Relaxed structures: Fm-3m KBr(100) on Fm-3m Mg2Sn(110)

3 cells of KBr(100) on 2 of Mg2Sn(110), with [011] along [1-10]; the film is strained by +2.9% and −2.9% in the plane and +0.2% along its normal. The learned potential PET-MAD placed the film on the substrate, for up to three pairs of terminations. DFT then relaxed up to 6 Å on each side of the interface, with the rest of the substrate held and the rest of the film rigid, and the same atoms of each slab alone.

The interface (18 Br, 18 K, 40 Mg and 20 Sn atoms), relaxed in r2SCAN+rVV10:
96
Lattice="4.7641 0 0 0 13.4749 0 0 0 56" pbc="T T F"
Sn 2.385 3.37 7.326
Sn 2.385 10.107 7.326
Mg 0.003 1.825 7.611
Mg 0.003 4.908 7.612
Mg 0.003 8.563 7.611
Mg 0.003 11.646 7.612
Sn 4.763 0 9.821
Mg 2.383 1.732 9.794
Mg 2.385 5.004 9.792
Sn 4.763 6.738 9.821
Mg 2.383 8.47 9.794
Mg 2.385 11.741 9.792
Mg 0 1.684 12.217
Sn 2.382 3.369 12.217
Mg 0 5.053 12.217
Mg 0 8.422 12.217
Sn 2.382 10.106 12.217
Mg 0 11.79 12.217
Sn 0 0 14.599
Mg 2.382 1.684 14.599
Mg 2.382 5.053 14.599
Sn 0 6.737 14.599
Mg 2.382 8.422 14.599
Mg 2.382 11.79 14.599
Mg 0 1.684 16.981
Sn 2.382 3.369 16.981
Mg 0 5.053 16.981
Mg 0 8.422 16.981
Sn 2.382 10.106 16.981
Mg 0 11.79 16.981
Sn 0 0 19.363
Mg 2.382 1.684 19.363
Mg 2.382 5.053 19.363
Sn 0 6.737 19.363
Mg 2.382 8.422 19.363
Mg 2.382 11.79 19.363
Mg 0 1.684 21.745
Sn 2.382 3.369 21.745
Mg 0 5.053 21.745
Mg 0 8.422 21.745
Sn 2.382 10.106 21.745
Mg 0 11.79 21.745
Sn 0 0 24.127
Mg 2.382 1.684 24.127
Mg 2.382 5.053 24.127
Sn 0 6.737 24.127
Mg 2.382 8.422 24.127
Mg 2.382 11.79 24.127
Mg 4.762 1.664 26.519
Sn 2.38 3.37 26.547
Mg 4.762 5.082 26.536
Mg 4.762 8.385 26.526
Mg 4.762 11.807 26.54
Sn 2.38 10.109 26.595
Mg 2.379 8.161 28.663
Mg 2.379 1.577 28.843
Mg 2.379 5.054 28.878
Sn 4.761 13.464 28.852
Sn 4.761 6.696 28.992
Mg 2.379 11.906 28.977
Br 2.376 3.07 31.167
K 4.755 9.272 32.02
Br 2.373 11.546 32.043
K 4.754 0.37 32.141
K 4.756 5.146 32.192
Br 2.374 7.208 32.572
Br 4.744 0.44 35.41
K 2.363 11.576 35.418
Br 4.745 4.829 35.505
Br 4.745 9.414 35.522
K 2.362 2.667 35.563
K 2.363 7.168 35.628
K 4.743 0.395 38.785
Br 2.361 2.641 38.785
K 4.743 4.887 38.785
Br 2.361 7.133 38.785
K 4.743 9.378 38.785
Br 2.361 11.624 38.785
Br 4.743 0.395 42.065
K 2.361 2.641 42.065
Br 4.743 4.887 42.065
K 2.361 7.133 42.065
Br 4.743 9.378 42.065
K 2.361 11.624 42.065
K 4.755 0.403 45.349
Br 2.357 2.64 45.34
K 4.755 4.894 45.349
Br 2.357 7.131 45.34
K 4.755 9.386 45.349
Br 2.357 11.623 45.34
Br 4.743 0.395 48.623
K 2.362 2.642 48.607
Br 4.743 4.886 48.623
K 2.362 7.134 48.607
Br 4.743 9.378 48.623
K 2.362 11.625 48.607

The strained slab of Fm-3m KBr(100) alone (18 Br and 18 K atoms), relaxed in r2SCAN+rVV10:
36
Lattice="4.7641 0 0 0 13.4749 0 0 0 30.24" pbc="T T F"
Br 2.356 2.627 6.927
Br 2.354 7.12 6.921
K 4.734 9.363 6.95
Br 2.354 11.609 6.923
K 4.738 0.378 6.957
K 4.741 4.873 6.955
Br 4.74 0.383 10.211
K 2.361 2.625 10.2
Br 4.736 4.868 10.211
K 2.345 7.117 10.197
Br 4.735 9.362 10.207
K 2.362 11.609 10.198
K 4.735 0.372 13.48
Br 2.353 2.618 13.48
K 4.735 4.864 13.48
Br 2.353 7.11 13.48
K 4.735 9.356 13.48
Br 2.353 11.601 13.48
Br 4.735 0.372 16.76
K 2.353 2.618 16.76
Br 4.735 4.864 16.76
K 2.353 7.11 16.76
Br 4.735 9.356 16.76
K 2.353 11.601 16.76
K 4.747 0.38 20.045
Br 2.348 2.617 20.035
K 4.747 4.872 20.045
Br 2.348 7.109 20.035
K 4.747 9.363 20.045
Br 2.348 11.6 20.035
Br 4.735 0.372 23.319
K 2.354 2.619 23.302
Br 4.735 4.864 23.319
K 2.354 7.111 23.302
Br 4.735 9.355 23.319
K 2.354 11.602 23.302
